Relaxed structures from a DFT study of Mo vacancy in Mo3Si (Pm-3n)

They can include metastable forms and reference structures, such as a clean host or a free molecule. Learned potentials proposed many of the starting structures, and made any amorphous part.

A periodic cell (Mo95Si32), relaxed in r2SCAN:
127
Lattice="9.7678 9.7678 0 9.7678 0 9.7678 9.7678 0 -9.7678" pbc="T T T"
Si 14.652 4.885 -9.767
Si 9.768 0.039 -9.728
Si 12.171 2.443 -7.367
Mo 13.436 4.885 -7.33
Mo 15.876 4.883 -7.325
Si 17.093 7.327 -7.328
Mo 18.318 9.761 -7.319
Mo 20.753 9.761 -7.319
Mo 9.768 2.443 -6.301
Mo 14.651 2.443 -6.108
Mo 14.652 7.327 -6.105
Mo 19.536 7.313 -6.104
Si 4.884 0 -4.886
Si 9.768 0.023 -4.903
Mo 7.32 1.218 -4.909
Mo 12.216 1.218 -4.909
Mo 12.216 3.668 -4.909
Mo 17.098 3.663 -4.872
Si 9.768 4.863 -4.903
Si 14.652 4.886 -4.886
Si 19.536 4.867 -4.858
Mo 12.209 6.107 -4.886
Mo 17.097 6.103 -4.884
Mo 17.094 8.546 -4.886
Mo 21.977 8.546 -4.886
Mo 9.768 2.443 -3.784
Mo 14.653 2.443 -3.667
Mo 14.652 7.327 -3.664
Mo 19.536 7.328 -3.66
Mo 8.548 0.005 -2.455
Mo 10.988 0.005 -2.455
Si 7.344 2.443 -2.47
Si 12.192 2.443 -2.47
Mo 8.548 4.88 -2.455
Mo 10.988 4.88 -2.455
Mo 3.664 0.001 -2.442
Mo 6.107 0.004 -2.443
Mo 13.428 0.004 -2.443
Mo 15.871 0.001 -2.442
Si 17.116 2.442 -2.424
Mo 13.429 4.882 -2.443
Mo 15.871 4.884 -2.442
Mo 18.311 4.89 -2.419
Mo 20.761 4.89 -2.419
Si 12.211 7.327 -2.442
Si 17.093 7.326 -2.442
Si 21.979 7.326 -2.442
Mo 9.768 2.443 -1.257
Mo 4.897 2.443 -1.223
Mo 14.638 2.443 -1.223
Mo 9.768 7.327 -1.22
Mo 14.652 7.327 -1.222
Mo 19.536 7.326 -1.22
Mo 24.42 7.327 -1.223
Mo 19.536 2.442 -1.027
Si 4.884 0 0.001
Si 9.768 0.009 -0.005
Si 14.652 0 0.001
Mo 2.45 1.226 -0.009
Mo 7.33 1.224 -0.007
Mo 12.206 1.224 -0.007
Mo 17.086 1.225 -0.009
Mo 7.33 3.661 -0.007
Mo 12.206 3.661 -0.007
Mo 17.086 3.659 -0.009
Mo 21.986 3.66 -0.009
Si 19.536 4.846 0.04
Si 9.768 4.877 -0.005
Si 14.652 4.885 0.001
Mo 7.328 6.102 -0.002
Mo 12.208 6.102 -0.002
Mo 17.093 6.111 0.003
Mo 21.978 6.111 0.003
Mo 12.211 8.542 0.003
Mo 26.861 8.542 0.003
Mo 17.096 8.551 -0.003
Mo 21.976 8.551 -0.002
Mo 4.89 2.443 1.215
Mo 9.768 2.443 1.22
Mo 14.646 2.443 1.215
Mo 9.768 7.321 1.226
Mo 14.652 7.327 1.22
Mo 19.536 7.332 1.226
Mo 24.42 7.327 1.22
Mo 3.668 0 2.438
Mo 6.108 0.003 2.443
Mo 8.55 0.004 2.447
Mo 10.986 0.005 2.447
Mo 13.427 0.003 2.443
Mo 15.867 0 2.438
Si 7.334 2.443 2.445
Si 12.202 2.443 2.445
Si 17.132 2.442 2.401
Mo 8.55 4.881 2.447
Mo 10.986 4.881 2.447
Mo 13.428 4.883 2.443
Mo 15.867 4.885 2.438
Mo 18.319 4.892 2.449
Mo 20.753 4.892 2.449
Si 12.21 7.327 2.44
Si 17.093 7.326 2.439
Si 21.978 7.326 2.439
Mo 9.768 2.443 3.697
Mo 14.653 2.443 3.66
Mo 14.652 7.327 3.662
Mo 19.536 7.34 3.663
Si 4.884 0 4.882
Si 9.768 0.019 4.91
Mo 7.33 1.222 4.895
Mo 12.205 1.223 4.896
Mo 12.205 3.663 4.896
Mo 17.088 3.668 4.859
Si 14.652 4.886 4.882
Mo 12.207 6.104 4.884
Mo 17.094 6.107 4.882
Mo 17.097 8.55 4.884
Mo 21.975 8.55 4.884
Mo 14.65 2.443 6.1
Mo 14.652 7.327 6.104
Mo 19.536 7.325 6.108
Mo 9.768 2.443 6.225
Si 12.188 2.443 7.344
Mo 13.432 4.884 7.326
Mo 15.875 4.882 7.324
Si 17.093 7.327 7.326
Mo 18.311 9.763 7.349
Mo 20.761 9.763 7.349
